Relaxed point defects in AgSc5S8 (C2/m)

Each is one defect in a periodic cell, named by the atoms that it adds and removes. Nearby atoms may have rearranged, and its site needn't be the most stable one. Unless it was free, the lattice is the bulk crystal's, which may come from another functional.

One Sc vacancy (Ag6S48Sc29), relaxed in r2SCAN:
83
Lattice="-12.7459 0 0.1826 -4.0769 0 -12.168 19.1189 -11.1707 -0.2739" pbc="T T T"
S 7.549 -9.373 -10.763
S 1.09 -9.366 -10.561
S 4.433 -7.448 -10.604
S -5.197 -5.524 -10.579
S 1.09 -5.533 -10.559
S -2.046 -3.721 -10.584
S -5.2 -1.919 -10.585
S -2.054 -7.448 -10.542
S -8.412 -3.707 -10.476
S -11.574 -1.807 -10.493
S -8.419 -0.006 -10.493
S -14.787 -0.019 -10.386
Sc 12.881 -11.151 -9.321
Sc 3.292 -9.276 -9.29
Sc 9.668 -9.311 -9.298
Sc 3.292 -5.62 -9.29
Sc 0.146 -7.45 -9.232
Sc 6.442 -7.449 -9.246
Sc -3.078 -5.586 -9.114
Sc -6.259 -3.721 -9.093
Sc 0.134 -3.745 -9.138
Sc -3.08 -1.862 -9.115
Sc -9.452 -1.865 -9.025
Sc -12.63 -0.007 -9.002
S 8.621 -11.169 -7.882
S 11.804 -9.249 -7.85
S 5.439 -9.379 -7.759
S 2.263 -7.448 -7.814
S 8.657 -7.449 -7.813
S 5.439 -5.519 -7.757
S -0.941 -5.649 -7.667
S -4.124 -3.728 -7.698
S 2.289 -3.72 -7.726
S -0.945 -1.79 -7.672
S -7.318 -1.936 -7.579
S -4.084 -0.006 -7.634
Ag 10.707 -11.167 -6.267
Sc 10.707 -7.448 -6.267
Sc 4.335 -11.132 -6.175
Ag 4.335 -7.449 -6.175
Sc 4.335 -3.765 -6.175
Ag -2.038 -3.728 -6.084
S 12.793 -11.169 -4.651
S 9.611 -9.249 -4.683
S 3.23 -9.379 -4.592
S 3.23 -5.519 -4.593
S 0.012 -7.449 -4.538
S 6.406 -7.448 -4.537
S -3.136 -5.649 -4.501
S 0.047 -3.728 -4.47
S -3.132 -1.79 -4.496
S -6.366 -3.72 -4.442
S -9.505 -1.936 -4.406
S -12.739 -0.006 -4.351
Sc 8.534 -11.151 -3.212
Sc 11.747 -9.311 -3.236
Sc 5.377 -9.276 -3.06
Sc 2.227 -7.449 -3.105
Sc 8.523 -7.45 -3.119
Sc -0.999 -5.586 -3.054
Sc 5.377 -5.62 -3.06
Sc 2.182 -3.721 -3.075
Sc -0.997 -1.862 -3.053
Sc -4.211 -3.745 -3.03
Sc -7.371 -1.865 -2.961
Sc -4.192 -0.007 -2.983
S 7.579 -9.366 -1.79
S 13.866 -9.373 -1.771
S 10.723 -7.448 -1.808
S 7.579 -5.533 -1.791
S 4.236 -7.448 -1.746
S 4.335 -3.707 -1.692
S 1.12 -5.524 -1.589
S -2.031 -3.721 -1.584
S 1.124 -1.919 -1.583
S -2.036 -0.019 -1.6
S -5.249 -1.807 -1.492
S -8.404 -0.006 -1.493
Ag 12.746 -7.448 -0.183
Ag 6.373 -10.932 -0.091
Ag 6.373 -3.985 -0.091
Sc 0 -3.711 0
Sc -6.373 -0.018 0.091
